Relaxed surfaces of AlLiPd2 (Fm-3m)

Miller indices refer to the conventional cell with roughly a = 6.0 Å. A slab's termination, or an adsorbate's site, needn't be the most stable one. Unless it was free, the lattice is the bulk crystal's, which may come from another functional.

A (110) slab (7 Al, 7 Li and 14 Pd atoms), relaxed in r2SCAN:
28
Lattice="4.2302 0 0 0 5.9824 0 0 0 26.9706" pbc="T T F"
Li 0 2.991 6.634
Al 0 0 7.17
Pd 2.115 1.427 7.282
Pd 2.115 4.555 7.282
Li 2.115 0 9.309
Pd 0 1.529 9.26
Al 2.115 2.991 9.26
Pd 0 4.453 9.26
Al 0 0 11.34
Pd 2.115 1.501 11.388
Li 0 2.991 11.382
Pd 2.115 4.481 11.388
Li 2.115 0 13.485
Pd 0 1.485 13.485
Al 2.115 2.991 13.485
Pd 0 4.497 13.485
Al 0 0 15.63
Pd 2.115 1.501 15.583
Li 0 2.991 15.589
Pd 2.115 4.481 15.583
Li 2.115 0 17.662
Pd 0 1.529 17.711
Al 2.115 2.991 17.71
Pd 0 4.453 17.711
Pd 2.115 1.427 19.688
Pd 2.115 4.555 19.688
Al 0 0 19.801
Li 0 2.991 20.336

A (111) slab (5 Al, 5 Li and 10 Pd atoms), relaxed in r2SCAN with the first 10 atoms held:
20
Lattice="4.2302 0 0 -2.1151 3.6634 0 0 0 30.6862" pbc="T T F"
Pd 0 0 11.457
Al 0 2.442 12.321
Pd 2.115 1.221 13.184
Li 0 0 14.048
Pd 0 2.442 14.911
Al 2.115 1.221 15.775
Pd 0 0 16.638
Li 0 2.442 17.502
Pd 2.115 1.221 18.365
Al 0 0 19.229
Li 0 2.442 7.016
Pd 2.115 1.221 8.209
Al 0 0 8.832
Pd 0 2.442 9.718
Li 2.115 1.221 10.647
Pd 0 2.442 20.06
Li 2.115 1.221 20.939
Pd 0 0 21.831
Al 0 2.442 22.679
Pd 2.115 1.221 23.344

A (331) slab (16 Al, 16 Li and 32 Pd atoms), relaxed in r2SCAN:
64
Lattice="4.2302 0 0 0 18.439 0 0 0 25.2596" pbc="T T F"
Li 0 2.913 6.992
Pd 2.115 1.317 7.709
Pd 0 10.534 7.689
Al 2.115 9.183 7.91
Al 0 18.383 7.853
Li 2.115 6.17 8.017
Li 0 15.38 8.008
Pd 0 7.767 8.296
Pd 2.115 17.004 8.281
Pd 0 4.816 8.972
Pd 2.115 14 8.977
Al 2.115 3.405 9.15
Al 0 12.582 9.158
Pd 0 1.971 9.53
Pd 2.115 11.18 9.545
Li 0 9.68 9.943
Li 2.115 0.458 9.96
Pd 0 17.41 10.234
Pd 2.115 8.186 10.271
Al 2.115 15.977 10.55
Al 0 6.768 10.576
Pd 2.115 5.331 10.901
Pd 0 14.544 10.876
Li 0 3.874 11.296
Li 2.115 13.092 11.281
Pd 2.115 2.431 11.597
Pd 0 11.64 11.612
Al 0 0.946 11.927
Al 2.115 10.171 11.937
Pd 0 8.721 12.309
Pd 2.115 17.931 12.292
Li 2.115 7.278 12.648
Li 0 16.498 12.612
Pd 0 5.845 12.968
Pd 2.115 15.055 12.951
Al 2.115 4.391 13.333
Al 0 13.606 13.322
Pd 2.115 12.136 13.648
Pd 0 2.907 13.663
Li 2.115 1.463 13.963
Li 0 10.684 13.978
Pd 0 0.007 14.359
Pd 2.115 9.232 14.383
Al 0 7.799 14.71
Al 2.115 17.009 14.684
Pd 2.115 6.367 15.025
Pd 0 15.59 14.988
Li 0 4.88 15.299
Li 2.115 14.096 15.317
Pd 2.115 3.367 15.73
Pd 0 12.597 15.715
Al 0 1.932 16.11
Al 2.115 11.195 16.102
Pd 2.115 0.522 16.288
Pd 0 9.777 16.282
Pd 0 6.772 16.979
Pd 2.115 16.01 16.963
Li 0 17.606 17.242
Li 2.115 8.397 17.252
Al 0 14.593 17.349
Al 2.115 5.394 17.407
Pd 0 4.02 17.551
Pd 2.115 13.243 17.57
Li 2.115 2.425 18.268

A (210) slab (16 Al, 16 Li and 32 Pd atoms), relaxed in r2SCAN:
64
Lattice="5.9824 0 0 0 13.377 0 0 0 24.9816" pbc="T T F"
Li 2.991 0.031 6.91
Al 0 13.184 7.396
Li 2.991 9.099 7.77
Pd 1.503 11.37 7.938
Pd 4.48 11.37 7.938
Pd 1.545 4.88 7.973
Pd 4.437 4.88 7.973
Li 0 2.797 8.111
Al 2.991 2.904 8.527
Al 0 9.395 8.484
Pd 1.533 0.82 9.077
Pd 4.449 0.82 9.077
Pd 1.455 7.441 9.159
Pd 4.527 7.441 9.159
Al 0 5.428 9.831
Al 2.991 12.145 9.805
Li 2.991 5.442 9.878
Li 0 12.097 9.875
Pd 1.54 10.055 10.44
Pd 4.443 10.055 10.44
Pd 1.466 3.389 10.508
Pd 4.517 3.389 10.508
Al 0 1.349 11.106
Li 0 8.046 11.12
Al 2.991 8.017 11.094
Li 2.991 1.381 11.159
Pd 1.509 12.733 11.822
Pd 4.473 12.733 11.822
Pd 1.491 6.021 11.879
Pd 4.491 6.021 11.879
Al 0 10.701 12.439
Li 0 4.008 12.524
Al 2.991 4.013 12.542
Li 2.991 10.706 12.458
Pd 1.5 8.694 13.103
Pd 4.483 8.694 13.103
Pd 1.482 1.982 13.16
Pd 4.5 1.982 13.16
Li 0 13.333 13.823
Al 0 6.697 13.888
Li 2.991 6.668 13.861
Al 2.991 13.366 13.876
Pd 1.452 4.66 14.541
Pd 4.531 4.66 14.541
Pd 1.525 11.326 14.473
Pd 4.457 11.326 14.473
Li 2.991 2.618 15.107
Li 0 9.272 15.103
Al 0 2.57 15.176
Al 2.991 9.287 15.151
Pd 1.536 7.274 15.823
Pd 4.447 7.274 15.823
Pd 1.458 0.518 15.904
Pd 4.525 0.518 15.904
Al 2.991 5.319 16.497
Al 0 11.811 16.454
Li 2.991 11.918 16.87
Pd 1.488 3.345 17.044
Pd 4.494 3.345 17.044
Pd 1.446 9.834 17.008
Pd 4.536 9.834 17.008
Li 0 5.616 17.211
Al 2.991 1.531 17.585
Li 0 1.306 18.071
